Relaxed structures from a DFT study of Mo(N(CH3)2)4 adsorbed on Mo(110) precovered with 14.3 Si per nm²

They can include metastable forms and reference structures, such as a clean host or a free molecule. Learned potentials proposed many of the starting structures, and made any amorphous part.

A slab (C8H24Mo101N4Si25, net moment 0.7 μB), relaxed in rev-vdW-DF2 with the first 50 atoms held:
162
Lattice="13.6343 0 0 -4.5448 12.8545 0 0 0 30" pbc="T T F"
Mo 0 0 6
Mo 2.727 0 6
Mo 5.454 0 6
Mo 8.181 0 6
Mo 10.907 0 6
Mo -0.909 2.571 6
Mo 1.818 2.571 6
Mo 4.545 2.571 6
Mo 7.272 2.571 6
Mo 9.998 2.571 6
Mo -1.818 5.142 6
Mo 0.909 5.142 6
Mo 3.636 5.142 6
Mo 6.363 5.142 6
Mo 9.089 5.142 6
Mo -2.727 7.713 6
Mo 0 7.713 6
Mo 2.727 7.713 6
Mo 5.454 7.713 6
Mo 8.181 7.713 6
Mo -3.636 10.284 6
Mo -0.909 10.284 6
Mo 1.818 10.284 6
Mo 4.545 10.284 6
Mo 7.272 10.284 6
Mo 0.909 1.286 8.226
Mo 3.636 1.286 8.226
Mo 6.363 1.286 8.226
Mo 9.089 1.286 8.226
Mo 11.816 1.286 8.226
Mo 0 3.856 8.226
Mo 2.727 3.856 8.226
Mo 5.454 3.856 8.226
Mo 8.181 3.856 8.226
Mo 10.907 3.856 8.226
Mo -0.909 6.427 8.226
Mo 1.818 6.427 8.226
Mo 4.545 6.427 8.226
Mo 7.272 6.427 8.226
Mo 9.999 6.427 8.226
Mo -1.818 8.998 8.226
Mo 0.909 8.998 8.226
Mo 3.636 8.998 8.226
Mo 6.363 8.998 8.226
Mo 9.089 8.998 8.226
Mo -2.727 11.569 8.226
Mo 0 11.569 8.226
Mo 2.727 11.569 8.226
Mo 5.454 11.569 8.226
Mo 8.181 11.569 8.226
Mo 5.449 0.013 10.432
Mo 10.904 0.001 10.443
Mo -0.904 2.572 10.444
Mo 4.55 2.557 10.431
Mo 3.647 5.143 10.413
Mo 6.372 5.142 10.426
Mo 9.097 5.136 10.441
Mo -1.81 5.151 10.444
Mo 0.914 5.152 10.434
Mo 2.725 7.711 10.43
Mo 8.184 7.718 10.446
Mo 10.905 7.71 10.448
Mo -0.917 10.284 10.428
Mo 1.807 10.281 10.414
Mo 4.54 10.273 10.432
Mo 7.264 10.275 10.444
Mo 9.992 10.291 10.443
Mo 0.003 0.013 10.464
Mo 2.719 0.007 10.464
Mo 8.174 0 10.453
Mo 1.823 2.571 10.454
Mo 7.281 2.565 10.464
Mo 9.995 2.56 10.463
Mo 0.001 7.719 10.458
Mo 5.452 7.706 10.456
Mo 2.764 3.842 12.602
Mo 0.032 3.872 12.635
Mo 5.462 3.866 12.621
Mo 1.825 6.41 12.635
Mo 4.521 6.423 12.643
Mo 7.258 6.41 12.644
Mo 0.931 9 12.644
Mo 3.628 9.012 12.629
Mo -0.007 11.557 12.627
Mo 2.692 11.58 12.605
Mo 5.42 11.558 12.627
Mo 0.901 1.31 12.744
Mo 3.644 1.287 12.687
Mo 6.358 1.285 12.685
Mo 9.099 1.264 12.74
Mo 11.817 1.286 12.651
Mo 8.207 3.868 12.665
Mo 10.935 3.872 12.669
Mo -0.929 6.436 12.7
Mo 9.975 6.406 12.664
Mo -1.797 9.019 12.654
Mo 6.382 8.985 12.698
Mo 9.117 9.026 12.662
Mo -2.753 11.56 12.66
Mo 8.15 11.553 12.677
Si 10.768 0.076 14.712
Si -0.779 2.511 14.709
Si 1.673 4.846 14.676
Si 5.726 5.319 14.682
Si 2.73 7.716 14.677
Si 10.885 7.666 14.709
Si 8.204 7.778 14.697
Si -0.226 10.102 14.708
Si 3.811 10.55 14.668
Si 2.439 0.027 14.784
Si 5.119 0.016 14.763
Si 7.628 0.072 14.827
Si 13.407 0.069 14.793
Si 2.419 2.494 14.845
Si 4.912 2.547 14.763
Si 7.574 2.542 14.788
Si 10.228 2.522 14.791
Si 0.175 7.635 14.764
Si 5.277 7.781 14.761
Si -0.678 4.972 14.908
Si 10.518 5.126 14.938
Si 8.088 5.319 14.909
Si -2.593 10.136 14.909
Si 8.613 10.321 14.947
Si 6.173 10.478 14.879
H 3.6 5.533 16.672
H 2.042 10.518 16.947
H 1.385 6.417 17.434
H 4.295 11.495 17.506
H 6.109 9.204 17.579
C 3.881 5.461 17.746
H 7.193 7.8 17.672
H 4.971 5.57 17.818
H 1.432 9.153 17.896
C 2.011 10.087 17.966
H 3.593 4.45 18.09
C 6.662 8.56 18.275
N 3.365 9.841 18.448
C 1.753 6.375 18.477
N 3.203 6.474 18.53
C 4.159 11.064 18.516
H 1.473 10.804 18.615
H 7.42 9.164 18.808
H 1.406 5.429 18.934
H 5.153 10.867 18.941
H 1.276 7.204 19.031
H 3.651 11.823 19.142
N 5.755 7.92 19.224
Mo 3.865 8.152 19.257
H 6.93 6.195 19.561
C 6.449 7.009 20.133
H 7.242 7.545 20.685
H 5.744 6.57 20.85
H 1.713 7.152 21.2
N 3.486 8.297 21.167
H 5.198 9.495 21.498
C 2.276 7.849 21.834
C 4.28 9.179 22.014
H 1.614 8.696 22.1
H 3.715 10.088 22.296
H 2.528 7.319 22.772
H 4.571 8.663 22.949

A slab (C8H24Mo101N4Si25, net moment 0.6 μB), relaxed in rev-vdW-DF2 with the first 50 atoms held:
162
Lattice="13.6343 0 0 -4.5448 12.8545 0 0 0 30" pbc="T T F"
Mo 0 0 6
Mo 2.727 0 6
Mo 5.454 0 6
Mo 8.181 0 6
Mo 10.907 0 6
Mo -0.909 2.571 6
Mo 1.818 2.571 6
Mo 4.545 2.571 6
Mo 7.272 2.571 6
Mo 9.998 2.571 6
Mo -1.818 5.142 6
Mo 0.909 5.142 6
Mo 3.636 5.142 6
Mo 6.363 5.142 6
Mo 9.089 5.142 6
Mo -2.727 7.713 6
Mo 0 7.713 6
Mo 2.727 7.713 6
Mo 5.454 7.713 6
Mo 8.181 7.713 6
Mo -3.636 10.284 6
Mo -0.909 10.284 6
Mo 1.818 10.284 6
Mo 4.545 10.284 6
Mo 7.272 10.284 6
Mo 0.909 1.286 8.226
Mo 3.636 1.286 8.226
Mo 6.363 1.286 8.226
Mo 9.089 1.286 8.226
Mo 11.816 1.286 8.226
Mo 0 3.856 8.226
Mo 2.727 3.856 8.226
Mo 5.454 3.856 8.226
Mo 8.181 3.856 8.226
Mo 10.907 3.856 8.226
Mo -0.909 6.427 8.226
Mo 1.818 6.427 8.226
Mo 4.545 6.427 8.226
Mo 7.272 6.427 8.226
Mo 9.999 6.427 8.226
Mo -1.818 8.998 8.226
Mo 0.909 8.998 8.226
Mo 3.636 8.998 8.226
Mo 6.363 8.998 8.226
Mo 9.089 8.998 8.226
Mo -2.727 11.569 8.226
Mo 0 11.569 8.226
Mo 2.727 11.569 8.226
Mo 5.454 11.569 8.226
Mo 8.181 11.569 8.226
Mo 5.449 0.011 10.433
Mo 10.902 -0.001 10.443
Mo -0.904 2.572 10.442
Mo 4.55 2.557 10.429
Mo 3.647 5.145 10.413
Mo 6.372 5.142 10.425
Mo 9.097 5.136 10.442
Mo -1.809 5.152 10.445
Mo 0.914 5.154 10.437
Mo 2.726 7.712 10.431
Mo 8.183 7.717 10.447
Mo 10.905 7.708 10.449
Mo -0.918 10.283 10.427
Mo 1.807 10.282 10.414
Mo 4.54 10.273 10.434
Mo 7.263 10.275 10.443
Mo 9.991 10.288 10.441
Mo 0.003 0.013 10.462
Mo 2.718 0.006 10.462
Mo 1.823 2.572 10.454
Mo 7.281 2.563 10.463
Mo 9.995 2.559 10.462
Mo 0.001 7.719 10.46
Mo 5.453 7.706 10.457
Mo 3.63 12.852 10.455
Mo 11.813 1.283 12.645
Mo 2.765 3.845 12.601
Mo 0.031 3.875 12.632
Mo 5.463 3.868 12.617
Mo 1.829 6.413 12.641
Mo 4.523 6.426 12.644
Mo 7.256 6.41 12.648
Mo 0.929 9.001 12.642
Mo 3.629 9.018 12.632
Mo -0.01 11.552 12.627
Mo 2.693 11.577 12.611
Mo 5.421 11.553 12.635
Mo 0.9 1.311 12.743
Mo 3.644 1.285 12.679
Mo 6.359 1.284 12.682
Mo 9.098 1.261 12.744
Mo 8.207 3.867 12.663
Mo 10.934 3.871 12.669
Mo -0.926 6.438 12.708
Mo 9.973 6.404 12.662
Mo -1.801 9.017 12.654
Mo 6.382 8.988 12.701
Mo 9.114 9.023 12.662
Mo -2.754 11.558 12.656
Mo 8.152 11.554 12.67
Si 5.126 0.008 14.75
Si 10.776 0.065 14.711
Si -0.798 2.515 14.688
Si 4.91 2.538 14.743
Si 1.664 4.839 14.679
Si 5.717 5.316 14.688
Si 2.741 7.723 14.68
Si 10.875 7.666 14.707
Si 8.201 7.771 14.707
Si -0.231 10.091 14.715
Si 3.785 10.55 14.698
Si 2.439 0.02 14.772
Si 7.625 0.072 14.835
Si 13.401 0.068 14.788
Si 2.421 2.489 14.827
Si 7.572 2.54 14.786
Si 10.228 2.513 14.793
Si 0.204 7.632 14.773
Si 5.291 7.776 14.768
Si -0.687 4.967 14.913
Si 10.508 5.123 14.937
Si 8.08 5.309 14.909
Si -2.605 10.136 14.907
Si 8.591 10.316 14.941
Si 6.147 10.459 14.901
H 3.023 5.613 17.131
H 4.12 4.203 17.217
H 1.381 1.582 17.534
H 3.971 0.023 17.641
H 5.771 1.801 17.563
H 0.004 2.713 17.569
C 3.803 5.115 17.743
H 4.665 5.806 17.803
C 0.563 1.963 18.161
H -0.127 1.126 18.38
C 5.51 2.037 18.612
C 3.787 0.326 18.688
H 5.722 3.104 18.781
H 2.73 0.131 18.92
N 4.1 1.743 18.858
N 3.31 4.796 19.078
H 2.005 6.467 19.208
H 6.163 1.436 19.272
H -0.126 12.553 19.344
N 1.077 2.538 19.401
Mo 2.926 3.007 19.703
H -0.552 3.88 19.669
C 2.816 5.978 19.778
H 3.629 6.716 19.903
C 0.009 3.104 20.223
H -0.709 2.314 20.511
H 2.435 5.709 20.773
H 0.419 3.55 21.14
N 3.205 2.989 21.628
H 4.716 4.463 21.596
H 1.827 1.428 21.977
C 4.305 3.699 22.271
C 2.643 1.955 22.491
H 5.123 3.011 22.558
H 3.407 1.21 22.788
H 3.955 4.201 23.192
H 2.238 2.404 23.417

A slab (C8H24Mo101N4Si25, net moment 0.7 μB), relaxed in rev-vdW-DF2 with the first 50 atoms held:
162
Lattice="13.6343 0 0 -4.5448 12.8545 0 0 0 30" pbc="T T F"
Mo 0 0 6
Mo 2.727 0 6
Mo 5.454 0 6
Mo 8.181 0 6
Mo 10.907 0 6
Mo -0.909 2.571 6
Mo 1.818 2.571 6
Mo 4.545 2.571 6
Mo 7.272 2.571 6
Mo 9.998 2.571 6
Mo -1.818 5.142 6
Mo 0.909 5.142 6
Mo 3.636 5.142 6
Mo 6.363 5.142 6
Mo 9.089 5.142 6
Mo -2.727 7.713 6
Mo 0 7.713 6
Mo 2.727 7.713 6
Mo 5.454 7.713 6
Mo 8.181 7.713 6
Mo -3.636 10.284 6
Mo -0.909 10.284 6
Mo 1.818 10.284 6
Mo 4.545 10.284 6
Mo 7.272 10.284 6
Mo 0.909 1.286 8.226
Mo 3.636 1.286 8.226
Mo 6.363 1.286 8.226
Mo 9.089 1.286 8.226
Mo 11.816 1.286 8.226
Mo 0 3.856 8.226
Mo 2.727 3.856 8.226
Mo 5.454 3.856 8.226
Mo 8.181 3.856 8.226
Mo 10.907 3.856 8.226
Mo -0.909 6.427 8.226
Mo 1.818 6.427 8.226
Mo 4.545 6.427 8.226
Mo 7.272 6.427 8.226
Mo 9.999 6.427 8.226
Mo -1.818 8.998 8.226
Mo 0.909 8.998 8.226
Mo 3.636 8.998 8.226
Mo 6.363 8.998 8.226
Mo 9.089 8.998 8.226
Mo -2.727 11.569 8.226
Mo 0 11.569 8.226
Mo 2.727 11.569 8.226
Mo 5.454 11.569 8.226
Mo 8.181 11.569 8.226
Mo 5.449 0.013 10.432
Mo 10.903 0 10.443
Mo -0.904 2.571 10.444
Mo 4.55 2.556 10.431
Mo 3.646 5.143 10.413
Mo 6.372 5.141 10.426
Mo 9.097 5.136 10.442
Mo -1.81 5.151 10.443
Mo 0.913 5.152 10.434
Mo 2.725 7.711 10.43
Mo 8.184 7.718 10.446
Mo 10.905 7.71 10.448
Mo -0.917 10.284 10.428
Mo 1.807 10.281 10.414
Mo 4.54 10.273 10.432
Mo 7.264 10.275 10.444
Mo 9.992 10.29 10.442
Mo 0.003 0.013 10.464
Mo 2.719 0.007 10.464
Mo 8.174 -0.001 10.454
Mo 1.823 2.571 10.454
Mo 7.281 2.564 10.464
Mo 9.995 2.559 10.463
Mo 0.001 7.719 10.458
Mo 5.453 7.706 10.456
Mo 2.763 3.841 12.602
Mo 0.031 3.87 12.633
Mo 5.461 3.866 12.621
Mo 1.825 6.41 12.635
Mo 4.521 6.423 12.643
Mo 7.258 6.41 12.644
Mo 0.931 9 12.644
Mo 3.627 9.011 12.628
Mo -0.008 11.557 12.627
Mo 2.691 11.579 12.605
Mo 5.42 11.556 12.629
Mo 0.9 1.309 12.744
Mo 3.643 1.286 12.686
Mo 6.358 1.284 12.686
Mo 9.099 1.263 12.741
Mo 11.816 1.285 12.651
Mo 8.207 3.868 12.665
Mo 10.934 3.872 12.669
Mo -0.929 6.436 12.7
Mo 9.975 6.405 12.664
Mo -1.797 9.018 12.654
Mo 6.382 8.985 12.698
Mo 9.117 9.025 12.662
Mo -2.753 11.56 12.661
Mo 8.15 11.552 12.677
Si 10.769 0.072 14.713
Si -0.778 2.509 14.709
Si 1.668 4.845 14.673
Si 5.726 5.319 14.682
Si 2.73 7.716 14.677
Si 10.887 7.664 14.709
Si 8.206 7.775 14.696
Si -0.227 10.102 14.709
Si 3.808 10.549 14.668
Si 2.44 0.026 14.784
Si 5.119 0.015 14.764
Si 7.627 0.071 14.829
Si 13.408 0.067 14.793
Si 2.417 2.493 14.844
Si 4.911 2.547 14.763
Si 7.574 2.54 14.788
Si 10.229 2.519 14.791
Si 0.174 7.635 14.763
Si 5.276 7.78 14.76
Si -0.682 4.969 14.906
Si 10.516 5.123 14.938
Si 8.087 5.317 14.909
Si -2.595 10.134 14.908
Si 8.61 10.318 14.947
Si 6.169 10.473 14.882
H 3.581 5.506 16.646
H 2.074 10.478 16.966
H 1.369 6.402 17.415
H 4.351 11.423 17.504
H 6.143 9.082 17.58
C 3.851 5.408 17.721
H 7.194 7.655 17.675
H 4.941 5.495 17.806
H 1.453 9.129 17.93
H 3.54 4.396 18.042
C 2.049 10.052 17.988
C 6.681 8.427 18.277
C 1.732 6.336 18.459
N 3.184 6.419 18.518
N 3.405 9.783 18.453
C 4.221 10.991 18.514
H 1.533 10.78 18.642
H 7.452 9.015 18.809
H 1.375 5.385 18.896
H 5.217 10.775 18.925
H 1.262 7.159 19.027
H 3.735 11.756 19.148
N 5.759 7.807 19.227
Mo 3.875 8.082 19.255
H 6.89 6.051 19.558
C 6.433 6.876 20.132
H 7.241 7.39 20.683
H 5.718 6.455 20.85
H 1.712 7.084 21.186
N 3.49 8.221 21.164
H 5.208 9.408 21.502
C 2.276 7.775 21.825
C 4.289 9.094 22.016
H 1.618 8.625 22.093
H 3.728 10.004 22.302
H 2.523 7.24 22.762
H 4.576 8.571 22.948

A slab (C8H24Mo101N4Si25, net moment 0.6 μB), relaxed in rev-vdW-DF2 with the first 50 atoms held:
162
Lattice="13.6343 0 0 -4.5448 12.8545 0 0 0 30" pbc="T T F"
Mo 0 0 6
Mo 2.727 0 6
Mo 5.454 0 6
Mo 8.181 0 6
Mo 10.907 0 6
Mo -0.909 2.571 6
Mo 1.818 2.571 6
Mo 4.545 2.571 6
Mo 7.272 2.571 6
Mo 9.998 2.571 6
Mo -1.818 5.142 6
Mo 0.909 5.142 6
Mo 3.636 5.142 6
Mo 6.363 5.142 6
Mo 9.089 5.142 6
Mo -2.727 7.713 6
Mo 0 7.713 6
Mo 2.727 7.713 6
Mo 5.454 7.713 6
Mo 8.181 7.713 6
Mo -3.636 10.284 6
Mo -0.909 10.284 6
Mo 1.818 10.284 6
Mo 4.545 10.284 6
Mo 7.272 10.284 6
Mo 0.909 1.286 8.226
Mo 3.636 1.286 8.226
Mo 6.363 1.286 8.226
Mo 9.089 1.286 8.226
Mo 11.816 1.286 8.226
Mo 0 3.856 8.226
Mo 2.727 3.856 8.226
Mo 5.454 3.856 8.226
Mo 8.181 3.856 8.226
Mo 10.907 3.856 8.226
Mo -0.909 6.427 8.226
Mo 1.818 6.427 8.226
Mo 4.545 6.427 8.226
Mo 7.272 6.427 8.226
Mo 9.999 6.427 8.226
Mo -1.818 8.998 8.226
Mo 0.909 8.998 8.226
Mo 3.636 8.998 8.226
Mo 6.363 8.998 8.226
Mo 9.089 8.998 8.226
Mo -2.727 11.569 8.226
Mo 0 11.569 8.226
Mo 2.727 11.569 8.226
Mo 5.454 11.569 8.226
Mo 8.181 11.569 8.226
Mo 5.448 0.013 10.431
Mo 10.903 0 10.441
Mo -0.905 2.571 10.442
Mo 4.549 2.558 10.431
Mo 3.647 5.143 10.414
Mo 6.371 5.142 10.427
Mo 9.096 5.136 10.443
Mo -1.811 5.151 10.444
Mo 0.913 5.152 10.434
Mo 2.726 7.712 10.43
Mo 8.184 7.717 10.447
Mo 10.905 7.708 10.448
Mo -0.917 10.284 10.427
Mo 1.806 10.282 10.413
Mo 4.54 10.273 10.433
Mo 7.265 10.275 10.443
Mo 9.992 10.29 10.442
Mo 0.004 0.012 10.463
Mo 2.718 0.007 10.464
Mo 8.174 0 10.453
Mo 1.823 2.571 10.454
Mo 7.28 2.564 10.464
Mo 9.994 2.559 10.463
Mo 0.001 7.719 10.458
Mo 5.453 7.706 10.457
Mo 11.816 1.285 12.648
Mo 2.763 3.842 12.605
Mo 0.028 3.868 12.629
Mo 5.462 3.867 12.624
Mo 1.825 6.408 12.634
Mo 4.521 6.426 12.645
Mo 7.255 6.409 12.648
Mo -1.801 9.016 12.649
Mo 0.932 8.999 12.645
Mo 3.629 9.018 12.63
Mo -0.009 11.557 12.624
Mo 2.689 11.584 12.603
Mo 5.425 11.558 12.625
Mo 0.9 1.309 12.743
Mo 3.642 1.286 12.685
Mo 6.356 1.284 12.685
Mo 9.098 1.262 12.743
Mo 8.205 3.867 12.665
Mo 10.934 3.871 12.672
Mo -0.927 6.437 12.704
Mo 9.973 6.403 12.665
Mo 6.382 8.987 12.698
Mo 9.114 9.022 12.664
Mo -2.753 11.558 12.663
Mo 8.153 11.553 12.672
Si 10.776 0.069 14.707
Si -0.782 2.504 14.706
Si 1.642 4.845 14.667
Si 5.707 5.326 14.691
Si 2.727 7.715 14.664
Si 10.887 7.657 14.707
Si 8.197 7.775 14.706
Si -0.241 10.099 14.697
Si 3.82 10.582 14.659
Si 2.434 0.027 14.785
Si 5.1 0.018 14.763
Si 7.594 0.074 14.843
Si 13.407 0.062 14.791
Si 2.402 2.493 14.841
Si 7.565 2.542 14.787
Si 10.223 2.512 14.791
Si 4.897 2.554 14.762
Si 0.184 7.63 14.772
Si 5.272 7.798 14.764
Si -0.704 4.957 14.906
Si 10.495 5.114 14.943
Si 8.069 5.312 14.91
Si -2.603 10.12 14.911
Si 8.607 10.319 14.945
Si 6.17 10.47 14.89
H 2.796 5.397 16.931
H 1.371 9.607 16.956
H 4.367 6.178 17.256
H 3.095 9.928 17.295
C 3.595 5.53 17.692
C 2.085 9.959 17.727
H 6.702 7.762 17.755
H 4.032 4.532 17.889
H 5.874 10.172 17.857
H 1.835 11.011 17.961
H 1.137 5.214 18.729
H -0.05 8.663 18.714
C 6.271 7.642 18.768
N 3.058 6.104 18.917
H 5.986 6.588 18.893
N 5.11 8.516 18.926
N 2.01 9.136 18.927
C 5.471 9.93 18.859
H 4.593 10.567 19.035
C 1.961 5.306 19.461
Mo 3.382 7.91 19.518
H 7.056 7.887 19.507
C 0.652 9.071 19.464
H 6.246 10.179 19.608
H 2.313 4.286 19.699
H 0.301 10.084 19.738
H 1.568 5.761 20.382
H 0.619 8.439 20.363
N 3.293 7.863 21.461
H 4.033 5.893 21.617
H 2.623 9.856 21.648
C 3.856 6.773 22.25
C 3.046 9.053 22.267
H 4.814 7.062 22.722
H 3.974 9.428 22.739
H 3.159 6.484 23.06
H 2.329 8.826 23.079
